Relaxed structures from a DFT study of these cases:
- MoOCl4 adsorbed on a full inhibitor layer of acetic acid (bound by AcOH → C2H3O* + O* + ½ H2; 3.9 per nm²) on bare Mo(110)
- the reaction MoOCl4 → MoOCl3* + Cl* at a full inhibitor layer of acetic acid (bound by AcOH → C2H3O* + O* + ½ H2; 3.9 per nm²) on bare Mo(110)
- MoOCl4 adsorbed on a full inhibitor layer of acetic acid (bound by AcOH → C2H3O* + O* + ½ H2; 3.9 per nm²), less one molecule per cell, on bare Mo(110)
- the reaction MoOCl4 → MoOCl3* + Cl* at a full inhibitor layer of acetic acid (bound by AcOH → C2H3O* + O* + ½ H2; 3.9 per nm²), less one molecule per cell, on bare Mo(110)

They can include metastable forms and reference structures, such as a clean host or a free molecule. Learned potentials proposed many of the starting structures, and made any amorphous part.

A slab (C12Cl4H18Mo89O13), relaxed in r2SCAN+rVV10 with the first 44 atoms held:
136
Lattice="12.9631 0 0 -6.1003 11.8623 0 0 0 25" pbc="T T F"
Mo 6.482 0 6
Mo 9.15 0.539 6
Mo 11.819 1.078 6
Mo 1.525 1.618 6
Mo 4.194 2.157 6
Mo 6.863 2.696 6
Mo 9.532 3.235 6
Mo -0.762 3.774 6
Mo 1.906 4.314 6
Mo 4.575 4.853 6
Mo 7.244 5.392 6
Mo -3.05 5.931 6
Mo -0.381 6.47 6
Mo 2.288 7.01 6
Mo 4.957 7.549 6
Mo 7.625 8.088 6
Mo -2.669 8.627 6
Mo 0 9.166 6
Mo 2.669 9.706 6
Mo 5.338 10.245 6
Mo -4.957 10.784 6
Mo -2.288 11.323 6
Mo 0 0 8.223
Mo 2.669 0.539 8.223
Mo 5.338 1.078 8.223
Mo 8.007 1.618 8.223
Mo 10.676 2.157 8.223
Mo 0.381 2.696 8.223
Mo 3.05 3.235 8.223
Mo 5.719 3.774 8.223
Mo 8.388 4.314 8.223
Mo -1.906 4.853 8.223
Mo 0.763 5.392 8.223
Mo 3.431 5.931 8.223
Mo 6.1 6.47 8.223
Mo 8.769 7.01 8.223
Mo -1.525 7.549 8.223
Mo 1.144 8.088 8.223
Mo 3.813 8.627 8.223
Mo 6.482 9.166 8.223
Mo -3.813 9.706 8.223
Mo -1.144 10.245 8.223
Mo 1.525 10.784 8.223
Mo 4.194 11.323 8.223
Mo 6.868 2.713 10.434
Mo 7.254 5.414 10.442
Mo 9.904 5.935 10.433
Mo 2.313 7.009 10.407
Mo 0.006 9.173 10.381
Mo 2.681 9.719 10.442
Mo 5.312 10.26 10.447
Mo -4.941 10.783 10.45
Mo 0.389 11.846 10.425
Mo 9.147 0.564 10.474
Mo 11.824 1.078 10.459
Mo 1.549 1.636 10.47
Mo 4.202 2.161 10.473
Mo 9.522 3.256 10.492
Mo -0.755 3.769 10.453
Mo 1.913 4.309 10.483
Mo 4.591 4.851 10.458
Mo -0.383 6.476 10.456
Mo 4.963 7.546 10.505
Mo 7.627 8.106 10.463
Mo -2.653 8.647 10.519
Mo -2.292 11.322 10.487
Mo 0.772 5.46 12.541
Mo -0.015 0.14 12.558
Mo 5.362 1.095 12.604
Mo 5.756 3.819 12.602
Mo 1.167 8.136 12.571
Mo 3.862 8.635 12.633
Mo 6.498 9.292 12.646
Mo 1.474 10.756 12.617
Mo 2.654 0.559 12.683
Mo 7.984 1.573 12.666
Mo 10.694 2.186 12.672
Mo 0.27 2.788 12.721
Mo 8.453 4.255 12.655
Mo -1.796 4.918 12.664
Mo 3.404 5.893 12.722
Mo 6.085 6.441 12.69
Mo 8.801 7.02 12.678
Mo -1.547 7.577 12.65
Mo 4.195 11.315 12.742
Mo 3.128 3.283 12.761
Mo -3.894 9.77 12.772
Mo -1.145 10.263 12.768
O 8.684 0.041 13.848
O 1.786 6.672 13.786
O 4.537 7.121 13.841
O 9.13 2.747 13.856
O -0.246 4.377 13.899
O 4.918 9.791 13.872
O 9.474 5.511 14.108
O 7.315 7.598 14.066
O -0.293 8.649 14.131
O 11.495 0.582 14.179
C 4.188 1.695 14.214
C -2.431 6.422 14.232
C 0.685 9.633 14.244
C -0.524 1.574 14.258
O 2.852 1.867 14.333
C 7.85 8.891 14.297
O -3.532 11.155 14.372
C -2.4 10.451 14.476
Cl 3.148 4.619 15.001
Cl 6.447 4.616 14.965
H 5.99 1.415 15.392
C 4.918 1.581 15.524
C 1.211 9.79 15.64
H 2.251 10.114 15.615
C -0.099 1.848 15.665
H 0.69 2.598 15.705
C -1.979 6.463 15.659
C 7.544 9.326 15.694
H -1.151 7.153 15.8
H -5.146 10.368 15.84
H -1.65 5.46 15.949
H 6.477 9.192 15.894
C -2.224 9.918 15.87
H -2.785 8.99 15.988
H 4.496 0.739 16.079
H 0.263 0.925 16.129
H 4.775 2.481 16.125
H -1.191 9.705 16.115
H -0.959 2.207 16.24
H 1.149 8.84 16.178
H 0.653 10.553 16.192
H -2.817 6.736 16.31
H 8.076 8.707 16.423
Mo 4.848 5.465 16.597
H -2.634 10.637 16.583
Cl 3.424 7.222 17.032
Cl 6.621 6.641 17.509
O 4.621 4.255 17.697

A slab (C12Cl4H18Mo89O13), relaxed in r2SCAN+rVV10 with the first 44 atoms held:
136
Lattice="12.9631 0 0 -6.1003 11.8623 0 0 0 25" pbc="T T F"
Mo 6.482 0 6
Mo 9.15 0.539 6
Mo 11.819 1.078 6
Mo 1.525 1.618 6
Mo 4.194 2.157 6
Mo 6.863 2.696 6
Mo 9.532 3.235 6
Mo -0.762 3.774 6
Mo 1.906 4.314 6
Mo 4.575 4.853 6
Mo 7.244 5.392 6
Mo -3.05 5.931 6
Mo -0.381 6.47 6
Mo 2.288 7.01 6
Mo 4.957 7.549 6
Mo 7.625 8.088 6
Mo -2.669 8.627 6
Mo 0 9.166 6
Mo 2.669 9.706 6
Mo 5.338 10.245 6
Mo -4.957 10.784 6
Mo -2.288 11.323 6
Mo 0 0 8.223
Mo 2.669 0.539 8.223
Mo 5.338 1.078 8.223
Mo 8.007 1.618 8.223
Mo 10.676 2.157 8.223
Mo 0.381 2.696 8.223
Mo 3.05 3.235 8.223
Mo 5.719 3.774 8.223
Mo 8.388 4.314 8.223
Mo -1.906 4.853 8.223
Mo 0.763 5.392 8.223
Mo 3.431 5.931 8.223
Mo 6.1 6.47 8.223
Mo 8.769 7.01 8.223
Mo -1.525 7.549 8.223
Mo 1.144 8.088 8.223
Mo 3.813 8.627 8.223
Mo 6.482 9.166 8.223
Mo -3.813 9.706 8.223
Mo -1.144 10.245 8.223
Mo 1.525 10.784 8.223
Mo 4.194 11.323 8.223
Mo 1.52 1.612 10.424
Mo 4.191 2.187 10.443
Mo 1.873 4.324 10.405
Mo 4.608 4.862 10.44
Mo 9.912 5.927 10.448
Mo 2.324 7.005 10.414
Mo 0.024 9.17 10.396
Mo 2.683 9.721 10.446
Mo 5.33 10.249 10.429
Mo -4.938 10.778 10.442
Mo 6.476 0.013 10.484
Mo 9.15 0.563 10.474
Mo 11.827 1.065 10.469
Mo 6.869 2.709 10.499
Mo 9.525 3.231 10.498
Mo -0.771 3.757 10.468
Mo 7.27 5.409 10.484
Mo -0.385 6.487 10.458
Mo 4.981 7.554 10.484
Mo 7.644 8.098 10.457
Mo -2.647 8.658 10.52
Mo -2.277 11.354 10.512
Mo 0.018 0.141 12.538
Mo 3.013 3.265 12.515
Mo 0.791 5.442 12.535
Mo 2.692 0.602 12.594
Mo 3.398 5.943 12.627
Mo 1.224 8.089 12.607
Mo 3.916 8.616 12.609
Mo 1.502 10.735 12.615
Mo 7.98 1.582 12.721
Mo 10.698 2.184 12.723
Mo 0.283 2.82 12.727
Mo 5.703 3.784 12.654
Mo -1.837 4.94 12.664
Mo 6.092 6.467 12.725
Mo 8.839 7.08 12.682
Mo -1.499 7.603 12.653
Mo 6.584 9.251 12.652
Mo 4.246 11.265 12.714
Mo 5.41 1.081 12.8
Mo 8.525 4.264 12.765
Mo -3.858 9.824 12.812
Mo -1.126 10.296 12.77
O 1.851 6.547 13.828
O 4.493 7.085 13.846
O 4.98 9.763 13.848
O 2.68 11.84 13.805
O -0.266 4.387 13.883
O 3.76 1.829 14.044
O 11.522 0.592 14.131
O 9.121 2.653 14.091
O 9.576 5.568 14.146
O 7.358 7.678 14.082
O -0.265 8.661 14.143
C -0.454 1.55 14.247
C 4.347 3.121 14.176
C 0.756 9.6 14.243
C -2.447 6.588 14.25
O -3.534 11.32 14.341
C 7.924 8.947 14.351
C -2.336 10.723 14.463
Cl 6.827 4.787 14.627
Cl 6.521 1.23 15.151
C 0.074 1.678 15.641
C 4.132 3.636 15.567
H 4.234 4.721 15.605
C 1.333 9.699 15.624
H 2.349 10.092 15.578
H 0.694 2.571 15.734
C -2.127 6.849 15.687
H -1.642 7.81 15.815
C 7.636 9.329 15.767
H 0.686 0.803 15.883
H 3.127 3.364 15.903
C -2.002 10.495 15.903
Mo 8.715 2.132 16.032
H -1.45 6.067 16.046
H 6.57 9.192 15.973
H -1.174 9.812 16.046
H -5.058 10.366 15.952
H 1.345 8.708 16.087
H 4.854 3.198 16.265
H -3.037 6.792 16.289
H 0.762 10.381 16.259
H -1.731 11.463 16.343
H -0.75 1.746 16.354
H -2.877 10.125 16.441
O 9.421 0.72 16.519
H 8.193 8.687 16.459
Cl 10.333 3.677 16.603
Cl 7.369 2.913 17.74

A slab (C12Cl4H18Mo89O13), relaxed in r2SCAN+rVV10 with the first 44 atoms held:
136
Lattice="12.9631 0 0 -6.1003 11.8623 0 0 0 25" pbc="T T F"
Mo 6.482 0 6
Mo 9.15 0.539 6
Mo 11.819 1.078 6
Mo 1.525 1.618 6
Mo 4.194 2.157 6
Mo 6.863 2.696 6
Mo 9.532 3.235 6
Mo -0.762 3.774 6
Mo 1.906 4.314 6
Mo 4.575 4.853 6
Mo 7.244 5.392 6
Mo -3.05 5.931 6
Mo -0.381 6.47 6
Mo 2.288 7.01 6
Mo 4.957 7.549 6
Mo 7.625 8.088 6
Mo -2.669 8.627 6
Mo 0 9.166 6
Mo 2.669 9.706 6
Mo 5.338 10.245 6
Mo -4.957 10.784 6
Mo -2.288 11.323 6
Mo 0 0 8.223
Mo 2.669 0.539 8.223
Mo 5.338 1.078 8.223
Mo 8.007 1.618 8.223
Mo 10.676 2.157 8.223
Mo 0.381 2.696 8.223
Mo 3.05 3.235 8.223
Mo 5.719 3.774 8.223
Mo 8.388 4.314 8.223
Mo -1.906 4.853 8.223
Mo 0.763 5.392 8.223
Mo 3.431 5.931 8.223
Mo 6.1 6.47 8.223
Mo 8.769 7.01 8.223
Mo -1.525 7.549 8.223
Mo 1.144 8.088 8.223
Mo 3.813 8.627 8.223
Mo 6.482 9.166 8.223
Mo -3.813 9.706 8.223
Mo -1.144 10.245 8.223
Mo 1.525 10.784 8.223
Mo 4.194 11.323 8.223
Mo 6.863 2.711 10.436
Mo -0.76 3.768 10.448
Mo 9.904 5.936 10.431
Mo 2.32 7.015 10.413
Mo 0.013 9.172 10.377
Mo 5.318 10.252 10.443
Mo -4.941 10.783 10.447
Mo 0.402 11.835 10.398
Mo 9.154 0.558 10.468
Mo 11.828 1.075 10.464
Mo 1.548 1.645 10.458
Mo 4.201 2.163 10.45
Mo 9.518 3.254 10.499
Mo 1.912 4.322 10.473
Mo 4.596 4.858 10.481
Mo 7.252 5.412 10.462
Mo -0.385 6.482 10.454
Mo 4.961 7.544 10.507
Mo 7.625 8.099 10.465
Mo -2.653 8.645 10.515
Mo 2.692 9.713 10.453
Mo -2.295 11.333 10.484
Mo 0.019 0.15 12.549
Mo 0.759 5.472 12.526
Mo 5.404 1.098 12.593
Mo 5.72 3.779 12.62
Mo 8.446 4.255 12.649
Mo -1.541 7.599 12.643
Mo 1.181 8.14 12.583
Mo 3.905 8.598 12.648
Mo 6.529 9.251 12.641
Mo 1.497 10.746 12.602
Mo 2.661 0.599 12.654
Mo 7.971 1.564 12.678
Mo 10.681 2.187 12.677
Mo 0.257 2.806 12.708
Mo 3.097 3.276 12.746
Mo -1.817 4.934 12.666
Mo 3.394 5.914 12.732
Mo 8.804 7.044 12.694
Mo -1.128 10.293 12.739
Mo 4.219 11.288 12.741
Mo 6.1 6.441 12.778
Mo -3.87 9.787 12.773
O 8.705 0.03 13.838
O 1.76 6.679 13.787
O 9.113 2.741 13.86
O -0.254 4.388 13.888
O 4.946 9.775 13.869
O 4.507 7.045 14.017
O 9.476 5.519 14.106
O 7.353 7.703 14.116
O -0.285 8.655 14.124
O 11.526 0.562 14.171
C -0.53 1.584 14.245
C -2.44 6.445 14.224
C 0.622 9.698 14.237
O 3.167 1.834 14.285
C 4.537 1.866 14.297
C 7.884 8.997 14.319
O -3.513 11.224 14.336
C -2.359 10.561 14.451
Cl 2.971 4.56 14.918
Cl 6.39 4.872 14.856
C -0.102 1.874 15.649
C 1.044 10.005 15.643
C 5.094 1.985 15.68
H 6.183 1.997 15.679
H 0.725 2.582 15.677
C -2.007 6.535 15.655
C 7.543 9.543 15.665
H 2.124 10.14 15.689
H -5.116 10.583 15.733
H -1.072 7.082 15.753
H 6.467 9.468 15.836
H -1.481 9.26 15.94
C -2.118 10.133 15.867
H -1.863 5.523 16.046
H 0.593 10.944 15.976
H 0.201 0.947 16.144
H 4.748 1.114 16.247
H -0.946 2.298 16.203
H 4.719 2.864 16.208
Mo 4.586 6.013 16.226
H -2.785 7.02 16.254
H 0.761 9.203 16.325
H -3.065 9.947 16.37
H -1.626 10.95 16.404
H 8.03 8.969 16.457
Cl 2.976 7.551 16.769
Cl 6.237 7.22 17.274
O 4.449 4.809 17.353

A slab (C12Cl4H18Mo89O13, net moment 1 μB), relaxed in r2SCAN+rVV10 with the first 44 atoms held:
136
Lattice="12.9631 0 0 -6.1003 11.8623 0 0 0 25" pbc="T T F"
Mo 6.482 0 6
Mo 9.15 0.539 6
Mo 11.819 1.078 6
Mo 1.525 1.618 6
Mo 4.194 2.157 6
Mo 6.863 2.696 6
Mo 9.532 3.235 6
Mo -0.762 3.774 6
Mo 1.906 4.314 6
Mo 4.575 4.853 6
Mo 7.244 5.392 6
Mo -3.05 5.931 6
Mo -0.381 6.47 6
Mo 2.288 7.01 6
Mo 4.957 7.549 6
Mo 7.625 8.088 6
Mo -2.669 8.627 6
Mo 0 9.166 6
Mo 2.669 9.706 6
Mo 5.338 10.245 6
Mo -4.957 10.784 6
Mo -2.288 11.323 6
Mo 0 0 8.223
Mo 2.669 0.539 8.223
Mo 5.338 1.078 8.223
Mo 8.007 1.618 8.223
Mo 10.676 2.157 8.223
Mo 0.381 2.696 8.223
Mo 3.05 3.235 8.223
Mo 5.719 3.774 8.223
Mo 8.388 4.314 8.223
Mo -1.906 4.853 8.223
Mo 0.763 5.392 8.223
Mo 3.431 5.931 8.223
Mo 6.1 6.47 8.223
Mo 8.769 7.01 8.223
Mo -1.525 7.549 8.223
Mo 1.144 8.088 8.223
Mo 3.813 8.627 8.223
Mo 6.482 9.166 8.223
Mo -3.813 9.706 8.223
Mo -1.144 10.245 8.223
Mo 1.525 10.784 8.223
Mo 4.194 11.323 8.223
Mo 6.869 2.714 10.435
Mo 7.255 5.414 10.441
Mo 9.905 5.935 10.433
Mo 2.314 7.009 10.408
Mo 0.007 9.172 10.382
Mo 2.681 9.719 10.443
Mo 5.312 10.26 10.446
Mo 0.389 11.846 10.425
Mo 9.148 0.565 10.474
Mo 11.823 1.078 10.46
Mo 1.549 1.636 10.472
Mo 4.202 2.161 10.473
Mo 9.522 3.256 10.49
Mo -0.754 3.768 10.454
Mo 1.913 4.31 10.482
Mo 4.592 4.85 10.457
Mo -0.383 6.475 10.457
Mo 4.963 7.546 10.505
Mo 7.627 8.108 10.464
Mo -2.653 8.647 10.52
Mo -4.94 10.784 10.451
Mo -2.293 11.323 10.488
Mo 0.774 5.459 12.541
Mo -0.016 0.14 12.559
Mo 5.362 1.094 12.602
Mo 5.759 3.822 12.604
Mo 1.168 8.135 12.573
Mo 3.863 8.635 12.633
Mo 6.498 9.293 12.646
Mo 1.476 10.754 12.613
Mo 2.654 0.56 12.685
Mo 7.984 1.572 12.668
Mo 10.692 2.187 12.674
Mo 0.269 2.789 12.719
Mo 8.455 4.252 12.651
Mo -1.796 4.916 12.665
Mo 3.405 5.893 12.721
Mo 6.084 6.443 12.685
Mo 8.801 7.018 12.678
Mo -1.547 7.577 12.65
Mo 4.194 11.314 12.74
Mo 3.129 3.283 12.756
Mo -3.894 9.77 12.773
Mo -1.145 10.264 12.768
O 8.683 0.038 13.849
O 1.788 6.669 13.789
O 4.539 7.119 13.845
O 9.126 2.748 13.86
O -0.244 4.378 13.9
O 4.916 9.791 13.876
O 9.47 5.508 14.109
O 7.314 7.593 14.069
O -0.293 8.648 14.132
O 11.495 0.578 14.179
C 4.192 1.698 14.214
C -2.434 6.421 14.23
C 0.683 9.635 14.242
C -0.531 1.577 14.256
O 2.856 1.873 14.332
C 7.846 8.89 14.295
O -3.534 11.156 14.374
C -2.403 10.449 14.475
Cl 3.148 4.621 15.029
Cl 6.427 4.603 14.999
H 5.987 1.416 15.405
C 4.913 1.576 15.53
C 1.208 9.795 15.639
H 2.247 10.124 15.612
C -0.109 1.853 15.664
H 0.679 2.603 15.705
C -1.983 6.465 15.657
C 7.54 9.327 15.692
H -1.157 7.158 15.796
H -5.147 10.369 15.837
H -1.651 5.463 15.95
H 6.471 9.2 15.889
C -2.226 9.912 15.869
H -2.794 8.989 15.987
H 4.49 0.727 16.073
H 0.253 0.93 16.129
H 4.759 2.468 16.141
H -1.195 9.689 16.109
H -0.971 2.212 16.237
H 1.147 8.846 16.177
H 0.648 10.556 16.19
H -2.82 6.739 16.308
H 8.072 8.711 16.423
Mo 4.842 5.473 16.626
H -2.627 10.634 16.584
Cl 3.427 7.226 17.035
Cl 6.627 6.621 17.511
O 4.59 4.283 17.744

A slab (C12Cl4H18Mo89O13, net moment 1 μB), relaxed in r2SCAN+rVV10 with the first 44 atoms held:
136
Lattice="12.9631 0 0 -6.1003 11.8623 0 0 0 25" pbc="T T F"
Mo 6.482 0 6
Mo 9.15 0.539 6
Mo 11.819 1.078 6
Mo 1.525 1.618 6
Mo 4.194 2.157 6
Mo 6.863 2.696 6
Mo 9.532 3.235 6
Mo -0.762 3.774 6
Mo 1.906 4.314 6
Mo 4.575 4.853 6
Mo 7.244 5.392 6
Mo -3.05 5.931 6
Mo -0.381 6.47 6
Mo 2.288 7.01 6
Mo 4.957 7.549 6
Mo 7.625 8.088 6
Mo -2.669 8.627 6
Mo 0 9.166 6
Mo 2.669 9.706 6
Mo 5.338 10.245 6
Mo -4.957 10.784 6
Mo -2.288 11.323 6
Mo 0 0 8.223
Mo 2.669 0.539 8.223
Mo 5.338 1.078 8.223
Mo 8.007 1.618 8.223
Mo 10.676 2.157 8.223
Mo 0.381 2.696 8.223
Mo 3.05 3.235 8.223
Mo 5.719 3.774 8.223
Mo 8.388 4.314 8.223
Mo -1.906 4.853 8.223
Mo 0.763 5.392 8.223
Mo 3.431 5.931 8.223
Mo 6.1 6.47 8.223
Mo 8.769 7.01 8.223
Mo -1.525 7.549 8.223
Mo 1.144 8.088 8.223
Mo 3.813 8.627 8.223
Mo 6.482 9.166 8.223
Mo -3.813 9.706 8.223
Mo -1.144 10.245 8.223
Mo 1.525 10.784 8.223
Mo 4.194 11.323 8.223
Mo 1.52 1.612 10.424
Mo 4.195 2.188 10.444
Mo 1.874 4.324 10.405
Mo 4.607 4.863 10.441
Mo 9.912 5.926 10.446
Mo 2.323 7.006 10.414
Mo 0.023 9.171 10.395
Mo 2.684 9.721 10.446
Mo 5.33 10.249 10.43
Mo -4.939 10.778 10.442
Mo 6.478 0.013 10.484
Mo 9.149 0.564 10.476
Mo 11.826 1.066 10.47
Mo 6.87 2.713 10.497
Mo 9.525 3.23 10.497
Mo -0.77 3.755 10.467
Mo 7.271 5.408 10.486
Mo -0.385 6.487 10.457
Mo 4.982 7.553 10.485
Mo 7.644 8.098 10.457
Mo -2.648 8.659 10.521
Mo -2.279 11.354 10.511
Mo 0.016 0.141 12.543
Mo 3.016 3.266 12.518
Mo 0.79 5.439 12.534
Mo 2.69 0.605 12.593
Mo 3.396 5.943 12.628
Mo 1.221 8.089 12.607
Mo 3.918 8.616 12.61
Mo 1.5 10.737 12.615
Mo 7.984 1.579 12.723
Mo 10.699 2.184 12.73
Mo 0.285 2.824 12.722
Mo 5.703 3.786 12.657
Mo -1.844 4.946 12.659
Mo 6.089 6.472 12.725
Mo 8.836 7.081 12.68
Mo -1.5 7.606 12.651
Mo 6.58 9.254 12.651
Mo 4.24 11.265 12.715
Mo 5.41 1.082 12.785
Mo 8.535 4.254 12.765
Mo -3.86 9.825 12.812
Mo -1.127 10.296 12.771
O 1.846 6.547 13.829
O 4.491 7.084 13.849
O 2.676 11.84 13.816
O -0.271 4.386 13.88
O 4.976 9.765 13.851
O 3.775 1.823 14.039
O 11.511 0.602 14.126
O 9.105 2.641 14.123
O 9.58 5.561 14.146
O 7.364 7.679 14.084
O -0.265 8.658 14.144
C -0.448 1.547 14.243
C 4.35 3.123 14.177
C -2.454 6.592 14.247
C 0.759 9.596 14.242
C 7.922 8.951 14.349
O -3.536 11.325 14.341
C -2.337 10.727 14.461
Cl 6.827 4.792 14.628
Cl 6.548 1.241 15.172
C 0.083 1.666 15.637
C 4.127 3.63 15.57
H 4.231 4.714 15.614
C 1.342 9.686 15.623
H 2.356 10.084 15.576
H 0.681 2.574 15.739
C -2.14 6.862 15.684
H -1.679 7.835 15.811
C 7.632 9.334 15.765
H 0.722 0.805 15.863
H 3.118 3.359 15.898
H -5.068 10.373 15.948
C -2.002 10.503 15.903
H -1.446 6.098 16.047
H 6.567 9.19 15.971
H -1.168 9.828 16.046
Mo 8.725 2.126 16.056
H 1.362 8.69 16.076
H 4.842 3.186 16.271
H -3.052 6.789 16.284
H 0.768 10.357 16.267
H -1.743 11.473 16.344
H -0.736 1.7 16.358
H -2.875 10.123 16.438
H 8.193 8.696 16.457
O 9.437 0.72 16.555
Cl 10.35 3.667 16.595
Cl 7.409 2.918 17.773

A slab (C12Cl4H18Mo89O13), relaxed in r2SCAN+rVV10 with the first 44 atoms held:
136
Lattice="12.9631 0 0 -6.1003 11.8623 0 0 0 25" pbc="T T F"
Mo 6.482 0 6
Mo 9.15 0.539 6
Mo 11.819 1.078 6
Mo 1.525 1.618 6
Mo 4.194 2.157 6
Mo 6.863 2.696 6
Mo 9.532 3.235 6
Mo -0.762 3.774 6
Mo 1.906 4.314 6
Mo 4.575 4.853 6
Mo 7.244 5.392 6
Mo -3.05 5.931 6
Mo -0.381 6.47 6
Mo 2.288 7.01 6
Mo 4.957 7.549 6
Mo 7.625 8.088 6
Mo -2.669 8.627 6
Mo 0 9.166 6
Mo 2.669 9.706 6
Mo 5.338 10.245 6
Mo -4.957 10.784 6
Mo -2.288 11.323 6
Mo 0 0 8.223
Mo 2.669 0.539 8.223
Mo 5.338 1.078 8.223
Mo 8.007 1.618 8.223
Mo 10.676 2.157 8.223
Mo 0.381 2.696 8.223
Mo 3.05 3.235 8.223
Mo 5.719 3.774 8.223
Mo 8.388 4.314 8.223
Mo -1.906 4.853 8.223
Mo 0.763 5.392 8.223
Mo 3.431 5.931 8.223
Mo 6.1 6.47 8.223
Mo 8.769 7.01 8.223
Mo -1.525 7.549 8.223
Mo 1.144 8.088 8.223
Mo 3.813 8.627 8.223
Mo 6.482 9.166 8.223
Mo -3.813 9.706 8.223
Mo -1.144 10.245 8.223
Mo 1.525 10.784 8.223
Mo 4.194 11.323 8.223
Mo 4.224 2.161 10.442
Mo 9.899 5.941 10.434
Mo 2.319 7.01 10.408
Mo 0.016 9.155 10.396
Mo 2.679 9.713 10.441
Mo 5.323 10.271 10.437
Mo 0.39 11.83 10.416
Mo 9.15 0.564 10.468
Mo 11.84 1.088 10.466
Mo 1.546 1.658 10.476
Mo 6.879 2.723 10.454
Mo 9.515 3.261 10.463
Mo -0.772 3.77 10.471
Mo 1.913 4.304 10.487
Mo 4.609 4.849 10.465
Mo 7.252 5.421 10.494
Mo -0.368 6.478 10.461
Mo 4.961 7.561 10.472
Mo 7.626 8.117 10.46
Mo -2.656 8.648 10.52
Mo -4.953 10.794 10.456
Mo -2.301 11.325 10.476
Mo 5.427 1.063 12.539
Mo 0.775 5.435 12.535
Mo 0.008 0.181 12.581
Mo 2.688 0.577 12.581
Mo -1.831 4.943 12.64
Mo 3.434 5.912 12.648
Mo 1.218 8.109 12.627
Mo 3.897 8.644 12.594
Mo 1.484 10.747 12.619
Mo 8.016 1.569 12.661
Mo 10.701 2.203 12.676
Mo 5.682 3.787 12.682
Mo 8.501 4.256 12.715
Mo 6.088 6.536 12.745
Mo 8.824 7.08 12.682
Mo -1.507 7.58 12.654
Mo 6.526 9.279 12.656
Mo 4.183 11.292 12.718
Mo 3.097 3.298 12.773
Mo -3.883 9.822 12.797
Mo -1.141 10.256 12.755
Mo 0.404 2.756 12.898
O 8.69 0.033 13.845
O 4.934 9.801 13.848
O 9.099 2.709 13.898
O -0.359 4.447 13.868
O 1.861 6.525 13.937
O 3.966 1.575 13.985
O 4.391 7.12 13.974
O 11.52 0.587 14.07
O 9.551 5.535 14.124
O 7.365 7.7 14.096
O -0.276 8.648 14.144
C 5.005 2.483 14.219
C -2.46 6.541 14.244
C -0.898 1.857 14.343
C 7.872 8.999 14.342
C 0.672 9.664 14.25
O -3.542 11.289 14.336
C -2.393 10.605 14.449
Cl 6.735 4.922 14.586
Cl 1.899 3.217 14.896
Mo 3.194 6.372 15.5
C 5.446 2.333 15.647
C -2.117 6.718 15.688
C 7.532 9.413 15.737
C 1.12 9.942 15.654
H 2.162 10.258 15.657
C -1.059 2.209 15.782
H 6.465 2.675 15.802
H -1.279 7.392 15.829
H 5.385 1.275 15.917
H -0.821 3.259 15.941
H 6.46 9.27 15.907
C -2.131 10.245 15.879
H -5.172 10.455 15.909
H -1.349 9.508 16.001
H 10.88 2 16.105
H -1.847 5.744 16.107
H 0.536 10.757 16.09
O 3.958 5.054 16.157
H -2.992 7.09 16.232
H 4.782 2.895 16.309
H 1.014 9.054 16.282
H -0.377 1.608 16.394
H -3.046 9.887 16.351
H -1.841 11.16 16.41
H 8.057 8.784 16.466
Cl 4.074 8.156 16.66
Cl 1.276 6.445 16.825
